Relaxed crystal structures

WNF (P4/nmm), relaxed in r2SCAN:
{"group": "P4/nmm", "origin": 2, "cell": {"a": 2.96, "c": 8.072}, "sites": [["W", "2c", 0.25, 0.25, 0.1341], ["N", "2c", 0.25, 0.25, 0.8549], ["F", "2c", 0.25, 0.25, 0.3651]]}

WNF (P21/c), relaxed in r2SCAN:
{"group": "P2_1/c", "cell": {"a": 5.95, "b": 5.054, "c": 5.688, "beta": 119.86}, "sites": [["W", "4e", 0.1989, 1.0213, -0.0132], ["N", "4e", 0.1014, 0.2124, 0.2258], ["F", "4e", 0.4017, 0.6895, 0.2981]]}

WNF (P4/nmm), relaxed in r2SCAN:
{"group": "P4/nmm", "origin": 2, "cell": {"a": 5.698, "c": 21.187}, "sites": [["W", "2a", 0.75, 0.25, 0], ["N", "4d", 0, 0, 0], ["W", "8j", 0, 0, 0.0988], ["N", "2c", 0.25, 0.25, 0.0985], ["N", "2c", 0.25, 0.25, 0.9016], ["W", "4f", 0.75, 0.25, 0.2056], ["N", "8j", -0.0002, -0.0002, 0.1925], ["F", "4f", 0.75, 0.25, 0.2931], ["W", "2c", 0.25, 0.25, 0.4043], ["F", "2c", 0.25, 0.25, 0.317], ["F", "2c", 0.25, 0.25, 0.491], ["F", "8j", 0.478, 0.478, 0.4042]]}

WNF (P3), relaxed in r2SCAN:
{"group": "P3", "cell": {"a": 4.947, "c": 30.961}, "sites": [["W", "3d", 0.3333, 0, 0], ["W", "3d", 0.3333, 0, 0.0947], ["W", "3d", 0.3334, 0, 0.9053], ["W", "3d", 0.3333, 0.0001, 0.1885], ["W", "3d", 0.3332, -0.0001, 0.8115], ["N", "3d", 0.6667, 0, 0.0436], ["N", "3d", 0.6667, 0, 0.9564], ["N", "1a", 0, 0, 0.1406], ["N", "1b", "1/3", "2/3", 0.1406], ["N", "1c", "2/3", "1/3", 0.1406], ["N", "1a", 0, 0, 0.8594], ["N", "1b", "1/3", "2/3", 0.8594], ["N", "1c", "2/3", "1/3", 0.8593], ["N", "1a", 0, 0, 0.2248], ["N", "1b", "1/3", "2/3", 0.2248], ["N", "1c", "2/3", "1/3", 0.2248], ["N", "1a", 0, 0, 0.7752], ["N", "1b", "1/3", "2/3", 0.7752], ["N", "1c", "2/3", "1/3", 0.7752], ["W", "1b", "1/3", "2/3", 0.3492], ["F", "3d", 0.6365, 0.6665, 0.3148], ["F", "3d", 0.0303, 0.6672, 0.3835], ["W", "1a", 0, 0, 0.5007], ["F", "3d", 0.303, -0.0007, 0.4664], ["F", "3d", 0.6971, 0.0007, 0.535], ["W", "1c", "2/3", "1/3", 0.6522], ["F", "3d", 0.9697, 0.3329, 0.6179], ["F", "3d", 0.3635, 0.3335, 0.6865]]}

WNF (P-62m), relaxed in r2SCAN:
{"group": "P-62m", "cell": {"a": 5.819, "c": 4.089}, "sites": [["W", "3f", 0.3246, 0, 0], ["N", "3f", 0.6597, 0, 0], ["F", "3g", 0.3272, 0, 0.5]]}

WNF (Pnma), relaxed in r2SCAN:
{"group": "Pnma", "cell": {"a": 10.167, "b": 3.092, "c": 4.744}, "sites": [["W", "4c", 0.1003, 0.25, 1.0341], ["N", "4c", 0.9514, 0.25, 0.7429], ["F", "4c", 0.7817, 0.25, 0.2144]]}

WNF (Imma), no spin, relaxed in r2SCAN:
{"group": "Imma", "cell": {"a": 4.218, "b": 3.938, "c": 8.591}, "sites": [["W", "4e", 0, 0.25, 0.1068], ["N", "4e", 0, 0.25, 0.8748], ["F", "4e", 0, 0.25, 0.3862]]}

WNF (I41/a), relaxed in r2SCAN:
{"group": "I4_1/a", "origin": 2, "cell": {"a": 9.951, "c": 5.974}, "sites": [["W", "16f", 0.0107, 0.0044, 0.2044], ["N", "16f", 0.1109, 0.8907, -0.011], ["F", "16f", 0.0968, 0.9007, 0.4975]]}

WNF (Pbam), relaxed in r2SCAN:
{"group": "Pbam", "cell": {"a": 5.484, "b": 7.087, "c": 4.076}, "sites": [["W", "4g", 0.1138, 0.1845, 0], ["N", "4g", 0.232, 0.9266, 0], ["F", "4h", 0.1088, 0.1866, 0.5]]}

WNF (P21/c), no spin, relaxed in r2SCAN:
{"group": "P2_1/c", "cell": {"a": 5.951, "b": 5.054, "c": 5.688, "beta": 119.87}, "sites": [["W", "4e", 0.1989, 0.0212, 0.9867], ["N", "4e", 0.1014, 0.2124, 0.2258], ["F", "4e", 0.4016, 0.8106, 0.798]]}

WNF (P3), relaxed in r2SCAN:
{"group": "P3", "cell": {"a": 4.899, "c": 41.161}, "sites": [["F", "3d", 0.3299, 0, 0.904], ["W", "1b", "1/3", "2/3", 0.9355], ["W", "1c", "2/3", "1/3", 0.9355], ["N", "3d", 0.6591, 0, 0.9714], ["W", "3d", 0.3268, 0, 0.0033], ["N", "3d", 0.6599, 0, 0.0351], ["W", "1b", "1/3", "2/3", 0.0713], ["W", "1c", "2/3", "1/3", 0.0713], ["N", "3d", 0.3398, 0, 0.1076], ["W", "3d", 0.6732, 0, 0.1394], ["N", "3d", 0.3398, 0, 0.1712], ["W", "1b", "1/3", "2/3", 0.2074], ["W", "1c", "2/3", "1/3", 0.2074], ["N", "3d", 0.6603, 0, 0.2436], ["W", "3d", 0.3268, -0.0001, 0.2754], ["N", "3d", 0.6606, 0.0003, 0.3072], ["W", "1b", "1/3", "2/3", 0.3435], ["W", "1c", "2/3", "1/3", 0.3434], ["N", "3d", 0.3394, -0.002, 0.3795], ["W", "3d", 0.674, 0.0043, 0.4115], ["N", "3d", 0.3342, -0.0069, 0.4427], ["W", "1b", "1/3", "2/3", 0.4727], ["F", "3d", 0.0271, 0.6667, 0.499], ["W", "1c", "2/3", "1/3", 0.5872], ["F", "3d", 0.973, 0.3334, 0.5615], ["F", "3d", 0.3614, 0.3339, 0.6132], ["W", "1b", "1/3", "2/3", 0.7015], ["F", "3d", 0.6393, 0.6661, 0.6757], ["F", "3d", 0.0281, 0.6674, 0.7275], ["W", "1a", 0, 0, 0.8157], ["F", "3d", 0.306, -0.0004, 0.79], ["F", "3d", 0.6943, 0.0001, 0.8417]]}

W5N6 (P63/mcm), no spin, relaxed in r2SCAN:
{"group": "P6_3/mcm", "cell": {"a": 4.876, "c": 11.231}, "sites": [["W", "2a", 0, 0, 0.25], ["W", "4c", "1/3", "2/3", 0.25], ["W", "4d", "1/3", "2/3", 0], ["N", "12k", 0.3331, 0, 0.1311]]}

WNF (P3), relaxed in r2SCAN:
{"group": "P3", "cell": {"a": 4.883, "c": 41.207}, "sites": [["F", "3d", 0.3287, 0, 0.9027], ["W", "1b", "1/3", "2/3", 0.9343], ["W", "1c", "2/3", "1/3", 0.9343], ["N", "3d", 0.6689, 0, 0.9687], ["W", "1a", 0, 0, 0.0014], ["W", "1b", "1/3", "2/3", 0.0013], ["W", "1c", "2/3", "1/3", 0.0013], ["N", "3d", 0.6659, 0, 0.0337], ["W", "1b", "1/3", "2/3", 0.0696], ["W", "1c", "2/3", "1/3", 0.0696], ["N", "3d", 0.3334, 0, 0.1053], ["W", "1a", 0, 0, 0.1377], ["W", "1b", "1/3", "2/3", 0.1377], ["W", "1c", "2/3", "1/3", 0.1377], ["N", "3d", 0.3328, 0, 0.1701], ["W", "1b", "1/3", "2/3", 0.2058], ["W", "1c", "2/3", "1/3", 0.2058], ["N", "3d", 0.6667, 0, 0.2414], ["W", "1a", 0, 0, 0.2738], ["W", "1b", "1/3", "2/3", 0.2739], ["W", "1c", "2/3", "1/3", 0.2739], ["N", "3d", 0.6679, 0, 0.3062], ["W", "1b", "1/3", "2/3", 0.342], ["W", "1c", "2/3", "1/3", 0.342], ["N", "3d", 0.3387, 0, 0.3773], ["W", "1a", 0, 0, 0.407], ["W", "1b", "1/3", "2/3", 0.4112], ["W", "1c", "2/3", "1/3", 0.4112], ["N", "3d", 0.3191, 0, 0.4409], ["W", "1a", 0, 0, 0.4729], ["F", "3d", 0.6832, 0.0006, 0.4975], ["W", "1c", "2/3", "1/3", 0.5859], ["F", "3d", 0.9731, 0.3321, 0.5601], ["F", "3d", 0.3605, 0.3343, 0.6118], ["W", "1b", "1/3", "2/3", 0.7001], ["F", "3d", 0.64, 0.666, 0.6743], ["F", "3d", 0.027, 0.6674, 0.726], ["W", "1a", 0, 0, 0.8144], ["F", "3d", 0.3067, -0.0005, 0.7886], ["F", "3d", 0.6932, 0.0001, 0.8403]]}

WNF (Cm), relaxed in r2SCAN:
{"group": "Cm", "cell": {"a": 4.883, "b": 8.457, "c": 41.392, "beta": 89.94}, "sites": [["F", "2a", 0.3287, 0, 0.9027], ["F", "4b", 0.3351, 0.3354, 0.9028], ["W", "4b", -0.0005, 0.3332, 0.9342], ["N", "2a", 0.668, 0, 0.9685], ["N", "4b", 0.6646, 0.3344, 0.9685], ["W", "2a", -0.0012, 0, 0.0011], ["W", "4b", -0.0012, 0.3333, 0.001], ["N", "2a", 0.6644, 0, 0.0332], ["N", "4b", 0.6655, 0.333, 0.0332], ["W", "4b", -0.0018, 0.3333, 0.0689], ["N", "2a", 0.3313, 0, 0.1045], ["N", "4b", 0.3311, 0.3333, 0.1045], ["W", "2a", -0.0025, 0, 0.1367], ["W", "4b", -0.0025, 0.3333, 0.1367], ["N", "2a", 0.3304, 0, 0.169], ["N", "4b", 0.3307, 0.3334, 0.169], ["W", "4b", -0.0031, 0.3333, 0.2045], ["N", "2a", 0.6634, 0, 0.2401], ["N", "4b", 0.6633, 0.3333, 0.2401], ["W", "2a", -0.0036, 0, 0.2723], ["W", "4b", -0.0036, 0.3334, 0.2723], ["N", "2a", 0.6633, 0, 0.3046], ["N", "4b", 0.6624, 0.3336, 0.3046], ["W", "4b", -0.0042, 0.333, 0.3401], ["N", "2a", 0.3309, 0, 0.3754], ["N", "4b", 0.3296, 0.3345, 0.3753], ["W", "2a", 0.0007, 0, 0.4068], ["W", "4b", -0.0054, 0.3311, 0.4081], ["N", "2a", 0.3384, 0, 0.439], ["N", "4b", 0.3265, 0.3368, 0.4388], ["W", "2a", 0.6657, 0, 0.4687], ["F", "2a", 0.9734, 0, 0.4947], ["F", "4b", 0.5111, 0.1533, 0.4949], ["W", "2a", 0.311, 0, 0.5837], ["F", "2a", 0.6192, 0, 0.5582], ["F", "4b", 0.1584, 0.1535, 0.558], ["F", "2a", 0.0034, 0, 0.6095], ["F", "4b", 0.4632, 0.1532, 0.6096], ["W", "2a", -0.0398, 0, 0.6987], ["F", "2a", 0.2682, 0, 0.6731], ["F", "4b", 0.8077, 0.1536, 0.6731], ["F", "2a", 0.6541, 0, 0.7246], ["F", "4b", 0.1144, 0.153, 0.7246], ["W", "2a", 0.3166, 0, 0.8135], ["F", "2a", 0.0081, 0, 0.7881], ["F", "4b", 0.4692, 0.1534, 0.7878], ["F", "2a", 0.6229, 0, 0.8394], ["F", "4b", 0.164, 0.1534, 0.8394]]}

WNF (P63cm), relaxed in r2SCAN:
{"group": "P6_3cm", "cell": {"a": 4.886, "c": 20.439}, "sites": [["F", "6c", 0.3254, 0, 0.0525], ["W", "4b", "1/3", "2/3", 0.116], ["N", "6c", 0.6632, 0, 0.1846], ["W", "2a", 0, 0, 0.245], ["W", "4b", "1/3", "2/3", 0.2534], ["N", "6c", 0.6807, 0, 0.3133], ["W", "2a", 0, 0, 0.3781], ["F", "6c", 0.3178, 0, 0.4271]]}

WNF (P-3), relaxed in r2SCAN:
{"group": "P-3", "cell": {"a": 4.885, "c": 41.37}, "sites": [["W", "1a", 0, 0, 0], ["N", "6g", 0.3198, 0, 0.0324], ["W", "2c", 0, 0, 0.0663], ["W", "2d", "1/3", "2/3", 0.0618], ["W", "2d", "2/3", "1/3", 0.0618], ["N", "6g", 0.3385, 0, 0.0958], ["W", "2d", "1/3", "2/3", 0.1305], ["W", "2d", "2/3", "1/3", 0.1305], ["N", "6g", 0.6673, 0, 0.1665], ["W", "2c", 0, 0, 0.1987], ["W", "2d", "1/3", "2/3", 0.1985], ["W", "2d", "2/3", "1/3", 0.1985], ["N", "6g", 0.6685, 0.0001, 0.2311], ["W", "2d", "1/3", "2/3", 0.2653], ["W", "2d", "2/3", "1/3", 0.2653], ["F", "6g", 0.3286, -0.0004, 0.2968], ["W", "2d", "1/3", "2/3", 0.3862], ["F", "6g", 0.0264, 0.6654, 0.3604], ["F", "6g", 0.6407, 0.6677, 0.412], ["W", "1b", 0, 0, 0.5], ["F", "6g", 0.693, -0.0007, 0.4743]]}

WNF (P3), no spin, relaxed in r2SCAN:
{"group": "P3", "cell": {"a": 4.884, "c": 20.625}, "sites": [["F", "3d", 0.3294, 0.0004, 0.8052], ["W", "1b", "1/3", "2/3", 0.8683], ["W", "1c", "2/3", "1/3", 0.8684], ["N", "3d", 0.6687, -0.0001, 0.9371], ["W", "1a", 0, 0, 0.0023], ["W", "1b", "1/3", "2/3", 0.0024], ["W", "1c", "2/3", "1/3", 0.0024], ["N", "3d", 0.667, 0, 0.0669], ["W", "1b", "1/3", "2/3", 0.1387], ["W", "1c", "2/3", "1/3", 0.1387], ["N", "3d", 0.3389, 0, 0.2093], ["W", "1a", 0, 0, 0.2685], ["W", "1b", "1/3", "2/3", 0.2769], ["W", "1c", "2/3", "1/3", 0.2769], ["N", "3d", 0.3191, 0, 0.3363], ["W", "1a", 0, 0, 0.4003], ["F", "3d", 0.6833, 0.0006, 0.4493], ["W", "1c", "2/3", "1/3", 0.6257], ["F", "3d", 0.9732, 0.3319, 0.5743], ["F", "3d", 0.3614, 0.3348, 0.6777]]}

WNF (P21/c), relaxed in r2SCAN:
{"group": "P2_1/c", "cell": {"a": 5.966, "b": 9.502, "c": 8.021, "beta": 91.36}, "sites": [["W", "4e", 0.1023, 0.0742, 0.1158], ["W", "4e", 0.1236, 0.7104, 0.6304], ["W", "4e", 0.3569, 0.5564, 0.3811], ["N", "4e", 0.1386, 0.0905, 0.8474], ["N", "4e", 0.1409, 0.7339, 0.3772], ["N", "4e", 0.3697, 0.572, 0.6437], ["F", "4e", 0.0909, 0.1103, 0.3713], ["F", "4e", 0.3532, 0.6189, 0.1342], ["F", "4e", 0.3781, 0.2078, 0.1245]]}

TiNF (P21/c), no spin, relaxed in r2SCAN:
{"group": "P2_1/c", "cell": {"a": 5.982, "b": 9.171, "c": 8.039, "beta": 90.33}, "sites": [["Ti", "4e", 0.129, 0.0913, 0.1428], ["Ti", "4e", 0.1458, 0.7262, 0.6105], ["Ti", "4e", 0.3539, 0.5432, 0.3559], ["N", "4e", 0.1005, 0.0841, 0.8791], ["N", "4e", 0.1341, 0.7143, 0.3709], ["N", "4e", 0.3599, 0.5704, 0.6073], ["F", "4e", 0.0987, 0.1067, 0.3785], ["F", "4e", 0.3486, 0.5956, 0.1218], ["F", "4e", 0.3879, 0.2107, 0.1486]]}

TiNF (P21/c), no spin, relaxed in r2SCAN:
{"group": "P2_1/c", "cell": {"a": 6.218, "b": 4.684, "c": 5.62, "beta": 123.36}, "sites": [["Ti", "4e", 0.2083, 1.0173, -0.0273], ["N", "4e", 0.1001, 0.1959, 0.1839], ["F", "4e", 0.4121, 0.6906, 0.2994]]}

WNF (P21/c), relaxed in r2SCAN+rVV10:
{"group": "P2_1/c", "cell": {"a": 5.952, "b": 9.429, "c": 7.991, "beta": 91.32}, "sites": [["W", "4e", 0.103, 0.0738, 0.1169], ["W", "4e", 0.1231, 0.7121, 0.6293], ["W", "4e", 0.3577, 0.5562, 0.3804], ["N", "4e", 0.1397, 0.0919, 0.8476], ["N", "4e", 0.1413, 0.7346, 0.3758], ["N", "4e", 0.3703, 0.5735, 0.6438], ["F", "4e", 0.0916, 0.1074, 0.3736], ["F", "4e", 0.3544, 0.6165, 0.132], ["F", "4e", 0.378, 0.2093, 0.1263]]}
